Relaxed structures: I4/mmm SrGa4(101) on Im-3m W(110)

3 cells of SrGa4(101) on 11 of W(110), with [010] along [1-10]; the film is strained by +1.4% and +0.6% in the plane and −0.7% along its normal. The learned potential PET-MAD placed the film on the substrate, for up to three pairs of terminations. DFT then relaxed up to 6 Å on each side of the interface, with the rest of the substrate held and the rest of the film rigid, and the same atoms of each slab alone.

The interface (36 Ga, 9 Sr and 66 W atoms), relaxed in r2SCAN+rVV10:
111
Lattice="-3.6475 2.5792 0 -11.8545 -12.8959 0 0 0 38.4" pbc="T T F"
W -13.677 -11.604 7.286
W -10.942 -11.604 7.286
W -11.854 -9.024 7.286
W -9.118 -9.024 7.286
W -10.03 -6.445 7.286
W -7.294 -6.445 7.286
W -8.206 -3.866 7.286
W -5.47 -3.866 7.286
W -6.382 -1.287 7.286
W -3.647 -1.287 7.286
W -4.559 1.292 7.286
W -11.853 -12.895 9.437
W -12.765 -10.315 9.437
W -10.03 -10.315 9.437
W -10.941 -7.736 9.437
W -8.206 -7.736 9.437
W -9.118 -5.157 9.437
W -6.382 -5.157 9.437
W -7.294 -2.578 9.437
W -4.558 -2.578 9.437
W -5.47 0.001 9.437
W -2.734 0.001 9.437
W -10.943 -11.606 11.665
W -11.854 -9.027 11.665
W -9.119 -9.027 11.665
W -10.031 -6.448 11.665
W -7.295 -6.448 11.665
W -8.207 -3.869 11.665
W -5.471 -3.869 11.665
W -6.383 -1.29 11.665
W -3.647 -1.29 11.665
W -4.559 1.29 11.665
W -1.824 1.29 11.665
W -12.772 -10.324 13.931
W -10.04 -10.329 13.915
W -10.955 -7.754 13.891
W -8.218 -7.752 13.871
W -9.12 -5.16 13.851
W -6.375 -5.145 13.865
W -7.284 -2.563 13.891
W -4.551 -2.566 13.911
W -5.465 0.009 13.927
W -2.734 0.004 13.933
W 0 0 13.934
W -7.297 -6.45 16.015
W -9.122 -9.03 16.136
W -10.033 -6.45 16.074
W -8.208 -3.867 16.065
W -5.469 -3.863 16.128
W -10.937 -11.598 16.194
W -11.85 -9.02 16.16
W -6.388 -1.295 16.151
W -3.651 -1.292 16.185
W -4.557 1.296 16.185
W -1.826 1.288 16.189
W -6.456 -5.26 18.246
W -9.123 -5.163 18.152
W -10.85 -7.604 18.32
W -8.137 -7.637 18.289
W -7.385 -2.706 18.331
W -11.818 -12.84 18.407
W -12.732 -10.267 18.41
W -9.985 -10.25 18.431
W -4.591 -2.622 18.399
W -5.511 -0.054 18.388
W -2.762 -0.036 18.42
Ga -5.642 -4.102 20.349
Ga -11.738 -8.855 20.366
Ga -6.512 -1.466 20.403
Ga -4.579 1.266 20.406
Ga -13.672 -11.593 20.482
Ga -8.918 -8.74 20.463
Sr -9.091 -5.11 21.356
Sr -10.791 -11.387 21.79
Sr -3.788 -1.483 21.774
Ga -11.107 -7.964 22.699
Ga -5.847 -4.394 22.806
Ga -4.379 1.552 22.911
Ga -8.514 -8.162 22.998
Ga -6.893 -2.003 22.995
Ga -13.665 -11.579 23.157
Ga -7.163 -6.268 24.092
Ga -12.337 -9.713 24.258
Ga -5.641 -0.246 24.277
Ga -9.737 -9.902 24.632
Ga -8.202 -3.863 24.565
Ga -3.047 -0.441 24.717
Sr -11.672 -12.625 25.7
Sr -10.152 -6.607 25.7
Sr -4.985 -3.168 25.7
Ga -12.088 -9.346 26.749
Ga -6.92 -5.907 26.749
Ga -5.401 0.111 26.749
Ga -9.485 -9.535 27.237
Ga -7.965 -3.517 27.237
Ga -2.798 -0.078 27.237
Ga -13.329 -11.11 28.307
Ga -8.162 -7.671 28.307
Ga -6.642 -1.653 28.307
Ga -10.732 -11.304 28.623
Ga -9.212 -5.286 28.623
Ga -4.045 -1.847 28.623
Sr -11.192 -8.072 29.909
Sr -6.025 -4.633 29.909
Sr -4.505 1.385 29.909
Ga -13.178 -10.856 30.98
Ga -8.011 -7.417 30.98
Ga -6.491 -1.399 30.98
Ga -10.734 -11.272 31.183
Ga -9.214 -5.254 31.183
Ga -4.047 -1.815 31.183

The strained slab of I4/mmm SrGa4(101) alone (36 Ga and 9 Sr atoms), relaxed in r2SCAN+rVV10:
45
Lattice="-3.6475 2.5792 0 -11.8545 -12.8959 0 0 0 24" pbc="T T F"
Ga -10.619 -8.061 6.531
Ga -5.449 -4.622 6.532
Ga -3.931 1.399 6.53
Ga -8.209 -8.496 6.649
Ga -6.686 -2.477 6.65
Ga -1.521 0.964 6.648
Sr -10.435 -11.153 7.823
Sr -8.916 -5.135 7.823
Sr -3.747 -1.693 7.822
Ga -11.098 -7.837 9.071
Ga -5.932 -4.397 9.071
Ga -4.41 1.619 9.071
Ga -13.714 -11.51 9.331
Ga -8.548 -8.07 9.331
Ga -7.029 -2.051 9.331
Ga -12.225 -9.733 10.41
Ga -7.057 -6.295 10.41
Ga -5.539 -0.275 10.41
Ga -9.664 -9.929 10.93
Ga -8.144 -3.91 10.93
Ga -2.979 -0.471 10.93
Sr -11.659 -12.605 11.944
Sr -10.139 -6.587 11.944
Sr -4.972 -3.148 11.944
Ga -12.075 -9.326 12.993
Ga -6.907 -5.887 12.993
Ga -5.388 0.131 12.993
Ga -9.472 -9.514 13.481
Ga -7.952 -3.496 13.481
Ga -2.785 -0.057 13.481
Ga -13.317 -11.089 14.551
Ga -8.149 -7.65 14.551
Ga -6.629 -1.632 14.551
Ga -10.719 -11.283 14.867
Ga -9.199 -5.265 14.867
Ga -4.032 -1.826 14.867
Sr -11.18 -8.051 16.153
Sr -6.012 -4.612 16.153
Sr -4.492 1.406 16.153
Ga -13.165 -10.836 17.225
Ga -7.998 -7.397 17.225
Ga -6.478 -1.379 17.225
Ga -10.721 -11.251 17.427
Ga -9.202 -5.233 17.427
Ga -4.034 -1.794 17.427

The interface (36 Ga, 9 Sr and 66 W atoms), relaxed in r2SCAN+rVV10:
111
Lattice="-3.6475 2.5792 0 -11.8545 -12.8959 0 0 0 38.4" pbc="T T F"
W -13.677 -11.604 7.231
W -10.942 -11.604 7.231
W -11.854 -9.024 7.231
W -9.118 -9.024 7.231
W -10.03 -6.445 7.231
W -7.294 -6.445 7.231
W -8.206 -3.866 7.231
W -5.47 -3.866 7.231
W -6.382 -1.287 7.231
W -3.647 -1.287 7.231
W -4.559 1.292 7.231
W -11.853 -12.895 9.382
W -12.765 -10.315 9.382
W -10.03 -10.315 9.382
W -10.941 -7.736 9.382
W -8.206 -7.736 9.382
W -9.118 -5.157 9.382
W -6.382 -5.157 9.382
W -7.294 -2.578 9.382
W -4.558 -2.578 9.382
W -5.47 0.001 9.382
W -2.734 0.001 9.382
W -10.943 -11.606 11.61
W -11.854 -9.027 11.61
W -9.119 -9.027 11.61
W -10.031 -6.448 11.61
W -7.295 -6.448 11.61
W -8.207 -3.869 11.61
W -5.471 -3.869 11.61
W -6.383 -1.29 11.61
W -3.647 -1.29 11.61
W -4.559 1.29 11.61
W -1.824 1.29 11.61
W -12.765 -10.327 13.85
W -10.031 -10.325 13.846
W -10.944 -7.74 13.837
W -8.209 -7.735 13.831
W -9.121 -5.15 13.837
W -6.386 -5.15 13.839
W -7.295 -2.569 13.843
W -4.556 -2.573 13.845
W -5.463 0.003 13.857
W -2.729 -0.003 13.863
W -3.644 2.57 13.86
W -10.027 -6.433 16.04
W -7.302 -6.426 16.05
W -10.928 -11.616 16.085
W -11.84 -9.021 16.075
W -9.122 -9.036 16.06
W -8.217 -3.855 16.09
W -5.487 -3.866 16.063
W -6.386 -1.286 16.069
W -3.636 -1.293 16.097
W -4.548 1.279 16.139
W -1.813 1.271 16.104
W -12.742 -10.311 18.246
W -8.2 -7.711 18.203
W -4.579 -2.601 18.244
W -15.458 -10.298 18.346
W -10.015 -10.332 18.294
W -10.903 -7.687 18.253
W -9.138 -5.151 18.287
W -6.409 -5.16 18.298
W -7.305 -2.556 18.29
W -5.488 -0.049 18.331
W -2.725 -0.037 18.373
Ga -11.709 -8.977 20.277
Ga -13.406 -11.698 20.432
Ga -8.824 -8.94 20.393
Ga -7.708 -6.434 20.417
Ga -8.628 -3.531 20.432
Ga -5.786 -3.485 20.434
Ga -3.68 -1.736 20.475
Ga -4.294 1.099 20.46
Ga -11.984 -10.565 22.111
Ga -13.083 -8.037 22.32
Ga -7.357 -4.725 22.268
Ga -2.219 -1.567 22.439
Sr -9.729 -7.257 23.174
Sr -4.331 -3.99 23.267
Sr -3.029 2.093 23.386
Ga -6.403 -6.64 24.234
Ga -4.934 -0.632 24.246
Ga -11.676 -9.917 24.541
Ga -12.734 -7.572 24.849
Ga -7.469 -4.281 24.839
Ga -2.411 -0.753 24.861
Ga -12.821 -11.805 25.817
Ga -11.302 -5.787 25.817
Ga -6.134 -2.348 25.817
Ga -13.893 -9.451 26.338
Ga -8.725 -6.013 26.338
Ga -3.558 -2.574 26.338
Sr -10.652 -8.727 27.389
Sr -5.485 -5.288 27.389
Sr -3.965 0.73 27.389
Ga -12.607 -11.491 28.379
Ga -7.439 -8.052 28.379
Ga -5.92 -2.034 28.379
Ga -13.66 -9.114 28.923
Ga -8.493 -5.675 28.923
Ga -3.326 -2.236 28.923
Ga -12.259 -7.139 30.006
Ga -7.092 -3.7 30.006
Ga -1.925 -0.261 30.006
Ga -9.741 -7.442 30.668
Ga -4.574 -4.003 30.668
Ga -3.054 2.015 30.668
Sr -11.695 -10.205 31.202
Sr -6.528 -6.766 31.202
Sr -5.008 -0.748 31.202

The strained slab of I4/mmm SrGa4(101) alone (36 Ga and 9 Sr atoms), relaxed in r2SCAN+rVV10:
45
Lattice="-3.6475 2.5792 0 -11.8545 -12.8959 0 0 0 24" pbc="T T F"
Ga -10.562 -8.633 6.53
Ga -5.395 -5.194 6.53
Ga -3.875 0.824 6.53
Ga -11.724 -6.418 6.943
Ga -6.557 -2.979 6.943
Ga -1.39 0.46 6.943
Ga -11.867 -10.48 7.735
Ga -6.7 -7.042 7.735
Ga -5.18 -1.023 7.734
Ga -12.922 -8.127 8.529
Ga -7.755 -4.689 8.529
Ga -2.588 -1.25 8.529
Sr -14.793 -10.766 9.558
Sr -9.626 -7.327 9.558
Sr -4.458 -3.888 9.558
Ga -11.554 -10.061 10.455
Ga -6.387 -6.623 10.455
Ga -4.867 -0.604 10.455
Ga -12.621 -7.703 11.106
Ga -7.454 -4.264 11.106
Ga -2.286 -0.826 11.106
Ga -12.779 -11.797 12.031
Ga -11.259 -5.779 12.031
Ga -6.091 -2.34 12.031
Ga -13.85 -9.444 12.552
Ga -8.683 -6.005 12.552
Ga -3.515 -2.566 12.552
Sr -10.609 -8.72 13.603
Sr -5.442 -5.281 13.603
Sr -3.922 0.737 13.603
Ga -12.564 -11.483 14.593
Ga -7.397 -8.045 14.593
Ga -5.877 -2.026 14.593
Ga -13.618 -9.107 15.137
Ga -8.45 -5.668 15.137
Ga -3.283 -2.229 15.137
Ga -12.217 -7.131 16.22
Ga -7.049 -3.692 16.22
Ga -1.882 -0.254 16.22
Ga -9.698 -7.435 16.882
Ga -4.531 -3.996 16.882
Ga -3.011 2.022 16.882
Sr -11.653 -10.198 17.416
Sr -6.485 -6.759 17.416
Sr -4.966 -0.741 17.416

The interface (36 Ga, 9 Sr and 66 W atoms), relaxed in r2SCAN+rVV10:
111
Lattice="-3.6475 2.5792 0 -11.8545 -12.8959 0 0 0 38.4" pbc="T T F"
W -13.677 -11.604 6.907
W -10.942 -11.604 6.907
W -11.854 -9.024 6.907
W -9.118 -9.024 6.907
W -10.03 -6.445 6.907
W -7.294 -6.445 6.907
W -8.206 -3.866 6.907
W -5.47 -3.866 6.907
W -6.382 -1.287 6.907
W -3.647 -1.287 6.907
W -4.559 1.292 6.907
W -11.853 -12.895 9.058
W -12.765 -10.315 9.058
W -10.03 -10.315 9.058
W -10.941 -7.736 9.058
W -8.206 -7.736 9.058
W -9.118 -5.157 9.058
W -6.382 -5.157 9.058
W -7.294 -2.578 9.058
W -4.558 -2.578 9.058
W -5.47 0.001 9.058
W -2.734 0.001 9.058
W -10.943 -11.606 11.286
W -11.854 -9.027 11.286
W -9.119 -9.027 11.286
W -10.031 -6.448 11.286
W -7.295 -6.448 11.286
W -8.207 -3.869 11.286
W -5.471 -3.869 11.286
W -6.383 -1.29 11.286
W -3.647 -1.29 11.286
W -4.559 1.29 11.286
W -1.824 1.29 11.286
W -12.772 -10.325 13.499
W -10.03 -10.315 13.484
W -10.936 -7.727 13.501
W -8.198 -7.725 13.528
W -9.114 -5.152 13.525
W -6.382 -5.157 13.537
W -7.298 -2.584 13.549
W -4.564 -2.586 13.531
W -5.475 -0.006 13.532
W -2.741 -0.009 13.527
W -3.654 2.57 13.514
W -10.948 -11.614 15.703
W -11.854 -9.025 15.655
W -9.112 -9.015 15.731
W -7.308 -6.467 15.773
W -10.032 -6.45 15.784
W -8.211 -3.872 15.798
W -5.48 -3.881 15.808
W -6.392 -1.304 15.776
W -3.647 -1.287 15.76
W -4.56 1.289 15.777
W -1.826 1.286 15.757
W -10.021 -10.3 17.754
W -12.718 -10.246 17.91
W -10.994 -7.81 17.948
W -9.157 -5.211 17.907
W -4.554 -2.574 17.913
W -11.786 -12.798 17.957
W -6.428 -5.225 18.002
W -5.471 0.001 17.969
W -2.741 -0.01 17.975
W -8.235 -7.776 18.146
W -7.29 -2.573 18.103
Ga -13.582 -11.469 20.038
Ga -5.504 -3.923 20.076
Ga -4.484 1.4 20.066
Ga -10.371 -6.935 20.246
Sr -10.302 -10.698 20.687
Sr -8.634 -4.48 20.792
Sr -3.783 -1.478 20.831
Ga -8.253 -7.806 21.623
Ga -6.899 -2.016 21.726
Ga -5.432 0.059 22.945
Ga -12.068 -9.328 23.02
Ga -6.962 -5.982 23.076
Ga -9.52 -9.592 23.473
Ga -8.041 -3.633 23.593
Ga -2.89 -0.212 23.552
Sr -11.558 -12.47 24.394
Sr -10.027 -6.442 24.409
Sr -4.881 -3.028 24.484
Ga -11.898 -9.081 25.584
Ga -6.753 -5.671 25.628
Ga -5.24 0.336 25.558
Ga -9.338 -9.329 26.118
Ga -7.818 -3.31 26.118
Ga -2.65 0.129 26.118
Ga -13.148 -10.851 27.041
Ga -7.98 -7.412 27.041
Ga -6.46 -1.394 27.041
Ga -10.579 -11.089 27.708
Ga -9.059 -5.071 27.708
Ga -3.892 -1.632 27.708
Sr -10.992 -7.8 28.599
Sr -5.825 -4.361 28.599
Sr -4.305 1.657 28.599
Ga -12.842 -10.423 29.607
Ga -7.675 -6.985 29.607
Ga -6.155 -0.966 29.607
Ga -10.273 -10.659 30.419
Ga -8.753 -4.641 30.419
Ga -3.586 -1.202 30.419
Ga -8.89 -8.69 31.15
Ga -7.37 -2.672 31.15
Ga -2.203 0.767 31.15
Ga -11.577 -12.491 31.573
Ga -10.057 -6.473 31.573
Ga -4.89 -3.034 31.573

The strained slab of I4/mmm SrGa4(101) alone (36 Ga and 9 Sr atoms), relaxed in r2SCAN+rVV10:
45
Lattice="-3.6475 2.5792 0 -11.8545 -12.8959 0 0 0 24" pbc="T T F"
Sr -10.497 -10.962 6.554
Sr -8.977 -4.943 6.553
Sr -3.809 -1.502 6.554
Ga -10.948 -7.721 7.125
Ga -5.781 -4.282 7.124
Ga -4.261 1.736 7.126
Ga -13.61 -11.491 7.775
Ga -8.442 -8.052 7.775
Ga -6.923 -2.034 7.774
Ga -12.219 -9.532 8.813
Ga -7.051 -6.093 8.812
Ga -5.533 -0.075 8.812
Ga -9.623 -9.738 9.41
Ga -8.103 -3.72 9.409
Ga -2.937 -0.281 9.411
Sr -11.561 -12.469 10.412
Sr -10.041 -6.451 10.412
Sr -4.874 -3.012 10.412
Ga -11.974 -9.177 11.44
Ga -6.806 -5.738 11.44
Ga -5.287 0.28 11.44
Ga -9.394 -9.402 11.97
Ga -7.874 -3.384 11.97
Ga -2.707 0.055 11.97
Ga -13.204 -10.925 12.892
Ga -8.036 -7.486 12.892
Ga -6.516 -1.468 12.892
Ga -10.635 -11.163 13.559
Ga -9.115 -5.145 13.559
Ga -3.948 -1.706 13.559
Sr -11.048 -7.874 14.45
Sr -5.881 -4.435 14.45
Sr -4.361 1.583 14.45
Ga -12.898 -10.497 15.459
Ga -7.731 -7.059 15.459
Ga -6.211 -1.04 15.459
Ga -10.329 -10.733 16.27
Ga -8.809 -4.715 16.27
Ga -3.642 -1.276 16.27
Ga -8.946 -8.764 17.001
Ga -7.426 -2.746 17.001
Ga -2.259 0.693 17.001
Ga -11.633 -12.565 17.425
Ga -10.113 -6.547 17.425
Ga -4.946 -3.108 17.425
